Relaxed point defects in Ti2ON2 (P1)

Each is one defect in a periodic cell, named by the atoms that it adds and removes. Nearby atoms may have rearranged, and its site needn't be the most stable one. Unless it was free, the lattice is the bulk crystal's, which may come from another functional.

Sb in place of one O atom (N32O15SbTi32, charge +2, atomic moments summing to 0.9 μB), loosely relaxed in r2SCAN:
80
Lattice="-5.418 3.8463 -6.6824 5.4135 -3.8564 -6.685 -5.44 -7.7077 -0.0018" pbc="T T T"
O -3.148 -4.763 -12.275
O -0.324 -1.489 -12.151
Ti -2.284 -1.267 -12.169
Ti -5.144 -4.987 -11.96
N -4.523 -6.909 -11.761
Ti -5.056 -2.456 -10.609
O -2.966 -2.416 -10.603
N -1.88 -6.193 -10.483
Ti 0.239 -0.344 -10.468
N -1.682 0.106 -10.537
Ti -2.675 -4.344 -10.271
N -4.69 -4.345 -10.181
O -0.738 -3.831 -10.146
N 1.24 -2.101 -10.107
Ti -3.598 -0.355 -10.106
Ti -7.911 -5.701 -10.016
O -1.929 -8.897 -8.905
N -4.431 -7.106 -8.928
O -4.79 -1.247 -8.865
Ti -2.436 -6.837 -8.664
N -6.839 -4.782 -8.66
N 1.27 -4.837 -8.712
Ti 0.444 -3.191 -8.648
Ti -7.75 -3.062 -8.599
N -2.842 -4.93 -8.363
Sb -1.793 -0.874 -8.365
N -3.055 0.787 -8.351
Ti -5.213 0.891 -8.449
N -0.407 -6.848 -8.291
Ti -4.902 -5.15 -8.317
Ti -7.59 -0.307 -7.268
O -0.156 -9.615 -7.192
O -8.827 -4.007 -7.171
O -0.698 -3.971 -7.157
Ti -4.74 -7.898 -7.123
N -6.861 -2.247 -7.079
N 1.218 -2.168 -7.128
Ti -2.272 -9.493 -6.97
O -2.883 -1.924 -7.006
Ti -7.577 -5.691 -6.949
Ti 0.544 -5.661 -6.942
N 3.471 -3.781 -6.879
Ti -4.961 -1.78 -6.925
N -2.911 -7.55 -6.8
N 2.416 -6.279 -6.84
N -4.654 -3.781 -6.811
N -5.683 -6.229 -6.74
N -5.722 0.105 -6.736
Ti -2.695 -3.93 -6.642
N -0.278 -6.947 -5.648
Ti -7.998 -2.916 -5.555
Ti 0.087 -2.905 -5.556
N -2.973 0.747 -5.607
O -0.387 -0.907 -5.492
O -3.137 -5.351 -5.373
Ti -5.214 -4.939 -5.313
N -7.148 -4.652 -5.212
N 1.039 -4.637 -5.22
N -1.704 -9.086 -5.079
Ti -2.161 -7.128 -5.064
Ti -2.484 -1.168 -5.098
N -1.822 -3.109 -4.966
N -4.421 -1.364 -4.988
Ti -4.84 0.58 -5.023
Ti -2.274 1.573 -3.918
N -4.558 -3.771 -3.77
N 0.912 -2.427 -3.763
O -5.573 -6.236 -3.718
Ti -2.594 -4.314 -3.633
Ti 0.097 -0.526 -3.585
O -3.419 -7.74 -3.528
N -1.486 -5.995 -3.457
N -1.932 -0.371 -3.437
Ti -5.359 -2.024 -3.331
N -1.675 -3.2 -2.271
Ti -5.334 -4.739 -2.243
O -3.442 -5.155 -1.863
Ti -2.191 -1.286 -1.699
N -0.102 -1.063 -1.684
Ti -5.387 -7.665 -0.086

Sb in place of one O atom (N32O15SbTi32, charge -1), loosely relaxed in r2SCAN:
80
Lattice="-5.418 3.8463 -6.6824 5.4135 -3.8564 -6.685 -5.44 -7.7077 -0.0018" pbc="T T T"
O -3.184 -4.764 -12.271
Ti -5.186 -4.972 -11.886
N -4.637 -6.988 -11.725
N -1.997 -6.248 -10.472
N -1.855 0.042 -10.518
O -2.933 -2.364 -10.421
Ti -2.651 -4.376 -10.248
N -4.689 -4.254 -10.164
Ti 0.159 -0.318 -10.212
O -0.773 -3.932 -10.032
N 1.283 -1.929 -9.987
Ti -2.643 1.855 -10.038
O -4.678 -1.167 -8.972
Ti -2.686 -0.883 -8.974
O -1.928 -8.904 -8.854
N -4.453 -6.987 -8.916
N 1.201 -4.757 -8.782
N -6.904 -4.846 -8.727
Ti -2.453 -6.823 -8.606
Ti -7.737 -3.104 -8.646
Ti 0.205 -2.917 -8.498
O -0.797 -1.214 -8.482
Ti -4.972 -5.113 -8.363
N -2.862 -4.938 -8.355
N -0.457 -6.847 -8.299
N -3.156 0.851 -8.325
O -0.166 -9.527 -7.158
Ti -4.854 -7.938 -7.207
O -8.862 -3.973 -7.205
O -2.909 -1.934 -7.236
O -0.762 -3.965 -7.149
N -6.909 -2.249 -7.108
Ti 0.504 -5.639 -7.029
N 1.256 -2.223 -7.028
N -5.789 0.041 -6.974
Ti -2.286 -9.487 -6.911
N 2.334 -6.241 -6.857
Ti -7.629 -5.699 -6.912
N -4.694 -3.794 -6.856
Ti -4.973 -1.792 -6.91
N -3.004 -7.576 -6.788
N -5.72 -6.257 -6.757
N 3.481 -3.794 -6.838
Ti -2.727 -3.905 -6.683
N -0.314 -6.948 -5.653
Ti -8.095 -2.892 -5.597
O -0.43 -0.901 -5.584
N -2.906 0.79 -5.589
Sb -5.517 1.495 -5.598
Ti 0.052 -2.93 -5.507
Ti -2.393 -1.152 -5.459
O -3.15 -5.353 -5.413
Ti -5.196 -4.951 -5.381
Ti 2.835 -4.923 -5.35
N -7.113 -4.569 -5.288
N 0.92 -4.661 -5.249
Ti -2.173 -7.131 -5.058
N -4.442 -1.52 -5.089
N -1.733 -9.085 -5.036
N -1.885 -3.085 -5.024
Ti 0.401 -6.134 -3.965
Ti -7.62 -5.964 -3.956
Ti -4.051 0.01 -3.917
N -4.573 -3.805 -3.792
N 0.82 -2.346 -3.824
O -5.598 -6.202 -3.719
Ti -2.632 -4.291 -3.656
Ti -0.008 -0.484 -3.614
O -3.477 -7.739 -3.54
N -1.48 -5.974 -3.469
N -2.067 -0.35 -3.539
Ti -5.47 -2.095 -3.384
N -1.784 -3.146 -2.344
Ti -5.342 -4.738 -2.245
Ti 0.248 -2.97 -2.011
O -3.469 -5.182 -1.893
N -0.178 -1.02 -1.774
Ti -2.264 -1.27 -1.706
Ti -2.24 -4.127 -0.64
Ti -5.389 -7.605 -0.176

C in place of one N atom (CN31O16Ti32, charge +1), loosely relaxed in r2SCAN:
80
Lattice="-5.418 3.8463 -6.6824 5.4135 -3.8564 -6.685 -5.44 -7.7077 -0.0018" pbc="T T T"
O -3.118 -4.797 -12.23
O -0.426 -1.5 -12.075
Ti -5.174 -5.088 -11.875
N -4.551 -6.992 -11.684
O -2.887 -2.375 -10.457
N -1.845 0.075 -10.473
N -1.839 -6.229 -10.394
Ti -2.677 -4.357 -10.274
O -0.731 -3.832 -10.277
Ti 0.102 -0.452 -10.338
N -4.707 -4.255 -10.219
N 1.286 -2.099 -10.141
Ti -2.627 1.832 -10.021
N -4.431 -7.038 -8.965
O -4.656 -1.217 -8.973
Ti -2.652 -0.934 -8.962
O -1.912 -8.841 -8.876
N 1.217 -4.841 -8.792
N -6.89 -4.836 -8.722
Ti 0.373 -3.026 -8.678
Ti -2.522 -6.838 -8.597
Ti -7.722 -3.074 -8.649
O -0.754 -1.33 -8.595
Ti -4.946 -5.122 -8.368
N -2.867 -4.923 -8.364
N -3.122 0.831 -8.313
N -0.456 -7.051 -7.476
Ti -4.917 -7.99 -7.268
Ti -7.565 -0.255 -7.259
O -8.828 -3.998 -7.162
O -0.725 -3.935 -7.185
O -2.882 -1.912 -7.19
O -0.16 -9.711 -7.149
N -6.86 -2.238 -7.097
N 1.253 -2.249 -7.12
Ti -7.612 -5.658 -6.994
Ti 0.604 -5.476 -7.014
Ti -4.978 -1.763 -7.025
Ti -2.273 -9.486 -6.943
N 3.458 -3.786 -6.865
N -3.111 -7.608 -6.776
N -5.71 -6.232 -6.769
N 2.491 -6.23 -6.803
N -4.69 -3.767 -6.828
N -5.684 0.126 -6.835
Ti -2.718 -3.851 -6.69
Ti -5.381 3.804 -6.71
C -0.324 -7.047 -6.064
Ti 0.055 -2.895 -5.562
O -0.463 -0.903 -5.598
N -2.988 0.782 -5.645
Ti -8.03 -2.923 -5.527
O -3.206 -5.312 -5.365
Ti 2.945 -4.962 -5.359
Ti -5.226 -4.949 -5.366
N -7.146 -4.644 -5.223
N 1.001 -4.598 -5.249
Ti -2.425 -1.107 -5.234
N -1.755 -9.085 -5.058
Ti -2.303 -7.162 -5.062
N -4.429 -1.365 -5.093
Ti -4.866 0.616 -5.117
N -1.89 -3.079 -5.004
Ti 0.361 -6.154 -4.162
Ti -2.27 1.587 -3.949
N 0.817 -2.335 -3.811
O -5.588 -6.195 -3.654
Ti -2.628 -4.297 -3.634
N -4.629 -3.722 -3.611
O -3.455 -7.715 -3.509
N -1.458 -5.994 -3.528
Ti -5.285 -1.88 -3.503
Ti 0.051 -0.51 -3.548
N -1.954 -0.384 -3.506
N -1.715 -3.216 -2.302
Ti -5.314 -4.822 -2.188
Ti 0.282 -3.03 -2.011
O -3.441 -5.213 -1.876
Ti -2.202 -1.296 -1.689
N -0.128 -1.101 -1.698

C in place of one N atom (CN31O16Ti32, charge +3), loosely relaxed in r2SCAN:
80
Lattice="-5.418 3.8463 -6.6824 5.4135 -3.8564 -6.685 -5.44 -7.7077 -0.0018" pbc="T T T"
O -3.135 -4.79 -12.234
O -0.457 -1.504 -12.052
Ti -5.135 -5.099 -11.874
N -4.554 -7 -11.699
Ti -4.938 -2.22 -10.544
N -1.839 0.119 -10.473
N -1.835 -6.219 -10.418
O -2.845 -2.333 -10.363
Ti 0.095 -0.453 -10.351
Ti -2.649 -4.354 -10.253
N -4.69 -4.172 -10.216
O -0.728 -3.833 -10.243
N 1.268 -2.092 -10.133
Ti -2.619 1.82 -10.013
N -4.446 -7.032 -8.981
O -1.922 -8.847 -8.89
O -4.663 -1.208 -8.925
Ti -2.6 -0.917 -8.931
N 1.219 -4.825 -8.761
Ti -2.598 -6.865 -8.653
N -6.893 -4.824 -8.737
Ti 0.38 -3.024 -8.659
Ti -7.712 -3.072 -8.594
O -0.744 -1.303 -8.573
Ti -4.959 -5.104 -8.371
N -2.868 -4.936 -8.37
N -3.13 0.85 -8.316
N -0.325 -7.095 -7.696
O -0.175 -9.769 -7.208
Ti -4.91 -7.986 -7.244
O -8.834 -3.984 -7.193
O -0.734 -3.944 -7.165
O -2.89 -1.894 -7.168
Ti -7.565 -0.251 -7.249
N -6.858 -2.233 -7.094
N 1.256 -2.237 -7.093
Ti -2.265 -9.461 -6.962
Ti -7.62 -5.664 -6.995
Ti 0.606 -5.426 -6.981
Ti -4.971 -1.756 -6.95
N -3.077 -7.569 -6.799
N -5.721 -6.229 -6.783
N 2.465 -6.226 -6.77
N -4.693 -3.764 -6.846
N 3.426 -3.781 -6.838
N -5.695 0.126 -6.812
Ti -2.716 -3.845 -6.7
Ti -5.384 3.809 -6.714
C -0.077 -7.31 -6.463
O -0.466 -0.904 -5.589
N -3.01 0.783 -5.642
Ti -8.026 -2.922 -5.521
Ti 0.046 -2.895 -5.526
O -3.204 -5.314 -5.383
Ti -5.238 -4.935 -5.391
Ti 2.953 -4.945 -5.359
N 0.954 -4.66 -5.191
N -7.158 -4.644 -5.231
Ti -2.442 -1.104 -5.234
N -1.692 -8.952 -5.08
N -4.439 -1.367 -5.059
Ti -4.893 0.622 -5.083
Ti -2.45 -7.15 -4.952
N -1.896 -3.074 -5.001
Ti -2.299 1.583 -3.96
N 0.815 -2.349 -3.8
O -5.609 -6.233 -3.718
N -1.445 -6.036 -3.609
Ti -2.624 -4.288 -3.646
N -4.621 -3.752 -3.648
Ti -0.006 -0.542 -3.565
O -3.512 -7.708 -3.537
Ti -5.29 -1.91 -3.461
N -1.981 -0.391 -3.496
Ti -5.297 -4.947 -2.299
N -1.725 -3.217 -2.29
Ti 0.266 -2.982 -1.97
O -3.432 -5.233 -1.901
Ti -2.223 -1.294 -1.674
N -0.15 -1.098 -1.694

C in place of one N atom (CN31O16Ti32, atomic moments summing to 0.7 μB), loosely relaxed in r2SCAN:
80
Lattice="-5.418 3.8463 -6.6824 5.4135 -3.8564 -6.685 -5.44 -7.7077 -0.0018" pbc="T T T"
O -3.125 -4.766 -12.258
O -0.435 -1.483 -12.078
Ti -5.135 -4.952 -11.937
N -4.583 -6.944 -11.7
N -1.904 -6.211 -10.478
N -1.867 0.134 -10.495
O -2.872 -2.342 -10.424
Ti -2.668 -4.36 -10.256
Ti 0.082 -0.43 -10.349
N -4.67 -4.234 -10.173
O -0.736 -3.871 -10.221
N 1.255 -2.113 -10.141
Ti -2.688 1.892 -9.973
N -4.438 -7.056 -8.976
O -1.948 -8.881 -8.949
O -4.645 -1.199 -8.907
Ti -2.629 -0.888 -8.938
Ti -2.452 -6.845 -8.661
N -6.892 -4.802 -8.691
N 1.234 -4.817 -8.714
Ti 0.364 -3.073 -8.656
Ti -7.751 -3.06 -8.626
O -0.762 -1.306 -8.59
Ti -4.937 -5.145 -8.367
N -2.854 -4.94 -8.373
N -0.423 -6.861 -8.309
N -3.134 0.843 -8.283
Ti -4.875 -7.983 -7.278
Ti -7.563 -0.272 -7.267
O -0.161 -9.635 -7.215
O -8.859 -3.988 -7.163
O -0.732 -3.992 -7.167
O -2.875 -1.907 -7.175
N -6.874 -2.233 -7.095
N 1.224 -2.236 -7.116
Ti -2.296 -9.53 -7.019
Ti -7.595 -5.664 -6.984
Ti 0.52 -5.667 -6.993
N 3.451 -3.792 -6.863
Ti -4.966 -1.771 -6.942
N -3.003 -7.605 -6.793
N -5.711 -6.262 -6.79
N 2.409 -6.257 -6.787
N -4.678 -3.787 -6.841
N -5.709 0.12 -6.803
Ti -10.836 -3.86 -6.698
Ti -2.704 -3.858 -6.697
N -0.325 -6.955 -5.64
Ti 0.052 -2.908 -5.559
O -0.455 -0.913 -5.591
N -3.002 0.775 -5.639
Ti -8.066 -2.917 -5.55
O -3.141 -5.352 -5.393
Ti -5.225 -4.962 -5.358
Ti 2.89 -4.95 -5.358
N -7.146 -4.641 -5.25
N 0.97 -4.644 -5.248
Ti -2.462 -1.121 -5.228
C -1.733 -9.209 -5.058
Ti -2.224 -7.135 -5.072
N -4.429 -1.367 -5.053
Ti -4.883 0.59 -5.074
N -1.887 -3.086 -5.008
Ti 0.398 -6.136 -3.951
Ti -2.289 1.572 -3.962
N -4.577 -3.768 -3.799
N 0.771 -2.359 -3.789
O -5.603 -6.22 -3.739
Ti -2.627 -4.303 -3.65
Ti 0.028 -0.515 -3.572
O -3.457 -7.734 -3.535
N -1.974 -0.394 -3.49
N -1.459 -5.968 -3.448
Ti -5.35 -2.001 -3.345
Ti -5.347 -4.759 -2.259
N -1.725 -3.197 -2.292
Ti 0.252 -2.989 -1.969
O -3.462 -5.159 -1.893
Ti -2.225 -1.297 -1.681
N -0.137 -1.08 -1.688

C in place of one N atom (CN31O16Ti32, charge +2, atomic moments summing to 0.7 μB), loosely relaxed in r2SCAN:
80
Lattice="-5.418 3.8463 -6.6824 5.4135 -3.8564 -6.685 -5.44 -7.7077 -0.0018" pbc="T T T"
O -3.141 -4.795 -12.245
O -0.426 -1.497 -12.074
Ti -5.175 -5.106 -11.871
N -4.562 -6.987 -11.686
N -1.838 0.081 -10.47
N -1.842 -6.223 -10.41
O -2.871 -2.363 -10.431
Ti -2.669 -4.356 -10.272
O -0.732 -3.831 -10.27
Ti 0.096 -0.459 -10.342
N -4.705 -4.23 -10.224
N 1.282 -2.099 -10.14
Ti -2.63 1.827 -10.021
N -4.432 -7.041 -8.972
O -4.659 -1.215 -8.968
Ti -2.638 -0.929 -8.953
O -1.912 -8.838 -8.881
N 1.219 -4.836 -8.792
N -6.894 -4.834 -8.73
Ti 0.375 -3.031 -8.675
Ti -2.56 -6.847 -8.624
Ti -7.718 -3.075 -8.635
O -0.747 -1.32 -8.586
Ti -4.955 -5.117 -8.366
N -2.871 -4.926 -8.371
N -3.131 0.831 -8.312
N -0.425 -7.04 -7.47
Ti -4.917 -7.994 -7.258
Ti -7.567 -0.258 -7.257
O -0.161 -9.699 -7.152
O -8.831 -3.99 -7.174
O -0.726 -3.937 -7.175
O -2.884 -1.909 -7.186
N -6.862 -2.238 -7.099
N 1.254 -2.246 -7.114
Ti -7.615 -5.662 -6.995
Ti 0.639 -5.445 -7.001
Ti -4.976 -1.763 -7.007
Ti -2.274 -9.486 -6.947
N 3.457 -3.783 -6.862
N -3.096 -7.598 -6.784
N -5.713 -6.233 -6.775
N 2.484 -6.228 -6.789
N -4.692 -3.769 -6.838
N -5.688 0.122 -6.827
Ti -2.712 -3.85 -6.693
Ti -5.384 3.811 -6.717
C -0.316 -7.063 -6.135
Ti 0.055 -2.895 -5.553
O -0.46 -0.905 -5.596
N -2.993 0.78 -5.646
Ti -8.027 -2.923 -5.529
O -3.206 -5.315 -5.368
Ti 2.959 -4.952 -5.354
Ti -5.224 -4.944 -5.382
N -7.15 -4.647 -5.226
N 1.004 -4.603 -5.221
Ti -2.426 -1.11 -5.231
N -1.753 -9.085 -5.059
N -4.429 -1.367 -5.088
Ti -4.872 0.616 -5.111
Ti -2.327 -7.18 -5.046
N -1.892 -3.079 -5.003
Ti 0.412 -6.118 -4.05
Ti -2.284 1.584 -3.953
N 0.813 -2.339 -3.803
O -5.585 -6.202 -3.662
N -1.442 -6.004 -3.557
Ti -2.63 -4.297 -3.642
N -4.636 -3.731 -3.615
Ti 0.046 -0.524 -3.556
O -3.461 -7.714 -3.53
Ti -5.288 -1.883 -3.497
N -1.955 -0.384 -3.502
N -1.727 -3.215 -2.302
Ti -5.314 -4.885 -2.241
Ti 0.27 -3.021 -1.997
O -3.44 -5.224 -1.89
Ti -2.201 -1.296 -1.691
N -0.131 -1.1 -1.699

C in place of one N atom (CN63O32Ti64, charge -1), relaxed in r2SCAN:
160
Lattice="10.8315 -7.7026 -0.0026 10.8535 3.8514 -6.6832 10.858 3.8615 6.6842" pbc="T T T"
O 15.825 -0.906 -5.585
N 13.273 0.777 -5.642
O 10.415 2.361 -5.386
N 14.559 3.068 -5.246
N 22.543 -3.107 -5.013
N 19.952 -1.385 -5.04
Ti 13.985 1.576 -3.958
N 19.825 -3.766 -3.789
N 17.08 -2.356 -3.799
N 25.221 -2.35 -3.797
N 17.125 3.946 -3.789
O 7.969 1.493 -3.728
O 16.108 1.498 -3.733
Ti 10.947 3.412 -3.657
Ti 16.318 -0.516 -3.571
Ti 24.441 -0.503 -3.584
N 14.309 -0.385 -3.492
N 22.449 -0.384 -3.478
O 10.118 -0.014 -3.525
O 18.238 -0.024 -3.478
N 12.115 1.74 -3.458
N 20.237 1.746 -3.439
Ti 10.922 -1.992 -3.331
Ti 19.053 -1.983 -3.338
Ti 16.354 5.714 -3.334
Ti 19.065 -4.745 -2.252
N 14.551 -3.197 -2.292
N 22.686 -3.191 -2.291
Ti 16.364 2.959 -2.254
N 19.99 4.513 -2.288
O 17.043 -5.041 -2.223
O 14.347 2.665 -2.223
O 22.486 2.68 -2.209
Ti 16.539 -2.988 -1.97
N 20.234 -0.955 -2.024
N 28.369 -0.951 -2.027
N 12.108 -0.944 -2.046
Ti 11.242 0.785 -1.958
Ti 19.369 0.787 -1.96
Ti 13.842 4.724 -1.971
O 12.801 -5.162 -1.886
O 10.107 2.544 -1.882
O 18.235 2.548 -1.882
Ti 5.915 -1.294 -1.675
Ti 14.048 -1.289 -1.672
Ti 22.192 -1.285 -1.679
N 8.003 -1.081 -1.685
N 16.136 -1.082 -1.683
N 24.277 -1.076 -1.684
N 10.428 -2.993 -1.639
N 18.565 -2.994 -1.616
N 15.869 4.715 -1.617
Ti 14.12 -4.114 -0.582
Ti 11.428 3.588 -0.584
Ti 19.564 3.588 -0.581
O 10.665 -5.766 -0.488
O 1.999 -0.125 -0.483
O 10.132 -0.102 -0.485
O 18.269 -0.125 -0.468
O 26.405 -0.12 -0.475
O 7.975 1.947 -0.477
O 16.112 1.953 -0.481
O 24.25 1.953 -0.483
N 14.811 -6.075 -0.415
N 12.116 1.634 -0.411
N 20.245 1.635 -0.404
N 28.381 1.631 -0.411
Ti 11.39 -1.778 -0.276
Ti 19.53 -1.801 -0.298
Ti 5.888 2.088 -0.253
Ti 14.025 2.092 -0.255
Ti 22.157 2.096 -0.256
Ti 16.833 5.905 -0.296
Ti 8.584 -5.614 -0.242
N 6.173 0.076 -0.165
N 14.311 0.081 -0.163
N 22.443 0.08 -0.163
N 30.576 0.079 -0.161
N 7.837 -3.728 -0.136
N 15.985 -3.721 -0.12
N 5.141 -2.398 -0.104
N 13.297 -2.391 -0.102
N 21.414 -2.395 -0.102
N 13.29 3.986 -0.119
N 21.422 3.991 -0.117
N 18.716 5.31 -0.101
Ti 0.014 -0.004 0
Ti 8.15 -0.009 0
Ti 16.284 0 -0.005
Ti 24.415 0.003 -0.007
C 10.54 -3.073 1.008
N 18.691 -3.072 1.046
N 15.994 4.636 1.046
O 13.114 -4.762 1.108
Ti 2.775 0.948 1.135
Ti 10.922 0.953 1.127
Ti 19.055 0.954 1.131
Ti 27.19 0.954 1.129
O 10.409 2.952 1.102
O 18.541 2.955 1.099
O 7.693 -1.475 1.297
O 15.851 -1.474 1.293
O 23.981 -1.474 1.292
Ti 5.631 -1.094 1.327
Ti 13.77 -1.097 1.326
Ti 21.903 -1.094 1.328
Ti 19.209 6.614 1.334
N 11.854 -0.76 1.434
N 19.978 -0.779 1.441
N 28.11 -0.777 1.44
Ti 11.074 -4.942 1.457
Ti 8.399 2.737 1.467
Ti 16.535 2.741 1.466
Ti 24.671 2.745 1.465
N 17.262 -5.217 1.637
Ti 8.659 -3.257 1.612
Ti 16.809 -3.267 1.614
N 14.565 2.491 1.637
N 22.702 2.495 1.634
Ti 14.113 4.44 1.615
Ti 22.249 4.442 1.615
N 8.983 0.772 1.681
N 17.114 0.782 1.678
N 25.251 0.782 1.677
Ti 11.26 -2.28 2.721
Ti 19.405 -2.272 2.73
Ti 16.707 5.434 2.732
O 21.527 -2.351 2.947
N 14.415 0.099 2.896
N 22.552 0.097 2.889
N 11.673 1.51 2.888
N 19.805 1.512 2.881
O 13.396 -2.349 2.952
Ti 8.229 -0.442 3.039
Ti 16.363 -0.434 3.033
Ti 24.497 -0.431 3.033
Ti 10.903 3.349 3.116
Ti 19.041 3.346 3.113
N 19.724 -4.236 3.196
O 15.54 -3.864 3.156
N 17.533 -2.11 3.231
N 25.668 -2.105 3.229
N 17.029 3.47 3.197
O 12.844 3.845 3.158
Ti 13.641 1.867 3.349
Ti 13.645 -0.891 4.429
Ti 21.779 -0.88 4.434
N 17.267 0.665 4.387
O 19.765 -1.18 4.452
Ti 16.653 -3.06 4.729
Ti 11.127 0.867 4.713
Ti 19.266 0.868 4.718
N 14.822 2.907 4.656
Ti 13.959 4.652 4.735
O 15.52 -1.31 4.792
Ti 8.637 2.568 5.014
N 10.724 2.779 5
N 13.155 0.87 5.064
Ti 16.846 -0.261 6.097
Ti 14.115 2.06 6.385

Rh in place of one Ti atom (N32O16RhTi31, charge -1), loosely relaxed in r2SCAN:
80
Lattice="-5.418 3.8463 -6.6824 5.4135 -3.8564 -6.685 -5.44 -7.7077 -0.0018" pbc="T T T"
O -3.159 -4.777 -12.263
O -0.433 -1.495 -12.079
Ti -5.202 -4.966 -11.892
N -4.591 -6.966 -11.693
N -1.915 -6.217 -10.488
N -1.864 0.084 -10.477
O -2.882 -2.366 -10.425
Ti -2.671 -4.376 -10.268
Ti 0.092 -0.452 -10.333
N -4.686 -4.25 -10.164
O -0.741 -3.876 -10.224
N 1.261 -2.124 -10.14
Ti -8.078 -5.84 -10.016
N -4.439 -7.064 -8.97
O -1.938 -8.904 -8.932
O -4.637 -1.204 -8.911
Ti -2.626 -0.905 -8.939
Ti -2.449 -6.848 -8.651
N -6.891 -4.822 -8.716
N 1.241 -4.815 -8.736
Ti -7.764 -3.099 -8.666
Ti 0.378 -3.073 -8.647
O -0.759 -1.331 -8.583
Ti -4.93 -5.157 -8.361
N -2.851 -4.94 -8.382
N -0.431 -6.855 -8.326
N -3.125 0.847 -8.307
Ti -4.852 -7.996 -7.253
Ti -7.566 -0.289 -7.271
O -0.184 -9.622 -7.173
O -8.861 -3.992 -7.162
O -0.73 -3.987 -7.166
O -2.877 -1.906 -7.165
N 1.248 -2.252 -7.1
N -6.881 -2.23 -7.102
Ti -7.595 -5.668 -6.983
Ti 0.555 -5.652 -6.98
Ti -2.276 -9.463 -6.945
N -4.678 -3.789 -6.853
N 3.454 -3.787 -6.856
Ti -4.975 -1.776 -6.95
N -3.012 -7.636 -6.825
N -5.725 -6.261 -6.791
N 2.425 -6.257 -6.79
N -5.703 0.119 -6.806
Ti -10.842 -3.864 -6.696
Ti -2.7 -3.868 -6.689
N -0.2 -6.959 -5.715
Ti -8.085 -2.913 -5.562
Ti 0.057 -2.915 -5.561
O -0.442 -0.907 -5.585
N -3 0.778 -5.647
O -3.133 -5.287 -5.384
Ti -5.223 -4.969 -5.366
Ti 2.916 -4.948 -5.359
N -7.144 -4.638 -5.255
N 0.992 -4.628 -5.254
Ti -2.463 -1.12 -5.225
Rh -2.124 -7.124 -5.05
N -4.427 -1.368 -5.057
Ti -4.878 0.577 -5.077
N -1.717 -9.129 -5.034
N -1.877 -3.066 -5.001
Ti 0.417 -6.156 -3.972
Ti -2.278 1.571 -3.96
O -5.613 -6.207 -3.754
N -4.583 -3.762 -3.796
N 0.803 -2.36 -3.801
Ti -2.644 -4.29 -3.657
Ti 0.048 -0.526 -3.579
N -1.975 -0.385 -3.49
O -3.538 -7.726 -3.404
N -1.425 -5.966 -3.446
Ti -5.358 -2 -3.338
Ti -5.348 -4.753 -2.254
N -1.721 -3.207 -2.295
Ti 0.264 -2.996 -1.973
O -3.467 -5.157 -1.895
Ti -2.216 -1.289 -1.68
N -0.142 -1.097 -1.684

Rh in place of one Ti atom (N32O16RhTi31, charge +1), loosely relaxed in r2SCAN:
80
Lattice="-5.418 3.8463 -6.6824 5.4135 -3.8564 -6.685 -5.44 -7.7077 -0.0018" pbc="T T T"
O -3.161 -4.77 -12.27
O -0.454 -1.488 -12.06
Ti -5.164 -4.982 -11.913
N -4.586 -6.951 -11.695
N -1.903 -6.213 -10.487
O -2.875 -2.357 -10.426
N -1.868 0.084 -10.422
Ti -2.661 -4.373 -10.275
Ti 0.13 -0.463 -10.323
N -4.683 -4.249 -10.175
O -0.735 -3.874 -10.215
N 1.267 -2.118 -10.146
Rh -2.605 1.794 -10.075
N -4.437 -7.06 -8.985
O -1.944 -8.907 -8.916
O -4.649 -1.216 -8.899
Ti -2.665 -0.953 -8.903
N -6.933 -4.866 -8.76
Ti -2.455 -6.861 -8.657
N 1.241 -4.817 -8.72
Ti -7.79 -3.066 -8.661
Ti 0.379 -3.07 -8.653
O -0.739 -1.325 -8.585
Ti -5.13 0.867 -8.617
Ti -4.922 -5.149 -8.382
N -2.856 -4.945 -8.377
N -0.425 -6.86 -8.309
N -3.14 0.814 -8.256
Ti -4.878 -7.981 -7.269
Ti -7.558 -0.288 -7.279
O -0.182 -9.619 -7.159
O -8.852 -4.002 -7.166
O -0.725 -3.988 -7.166
O -2.868 -1.921 -7.167
N -6.883 -2.248 -7.113
N 1.253 -2.238 -7.103
Ti -2.286 -9.481 -6.955
Ti -7.619 -5.675 -6.971
Ti 0.525 -5.666 -7
N -4.688 -3.796 -6.869
N 3.456 -3.797 -6.864
Ti -4.982 -1.784 -6.933
N -3.013 -7.59 -6.815
N -5.72 -6.258 -6.798
N 2.412 -6.262 -6.792
N -5.709 0.114 -6.796
Ti -10.84 -3.861 -6.693
Ti -2.712 -3.878 -6.693
N -0.3 -6.931 -5.648
Ti -8.071 -2.922 -5.554
Ti 0.06 -2.936 -5.592
O -0.437 -0.92 -5.566
N -2.998 0.764 -5.641
O -3.149 -5.336 -5.405
Ti -5.225 -4.967 -5.371
Ti 2.919 -5.005 -5.409
N -7.15 -4.647 -5.243
N 0.992 -4.629 -5.246
Ti -2.444 -1.125 -5.216
N -1.732 -9.057 -5.067
Ti -2.178 -7.114 -5.079
N -4.422 -1.376 -5.053
Ti -4.881 0.568 -5.071
N -1.857 -3.093 -5.008
Ti 0.411 -6.133 -3.963
Ti -2.276 1.576 -3.963
N -4.579 -3.773 -3.794
N 0.884 -2.344 -3.791
O -5.605 -6.213 -3.743
Ti -2.623 -4.298 -3.649
Ti 0.056 -0.486 -3.573
O -3.47 -7.669 -3.522
N -1.456 -5.967 -3.46
N -1.962 -0.388 -3.492
Ti -5.346 -2.005 -3.344
Ti -5.345 -4.756 -2.254
N -1.714 -3.199 -2.29
O -3.47 -5.171 -1.891
Ti -2.216 -1.285 -1.696
N -0.121 -1.077 -1.701
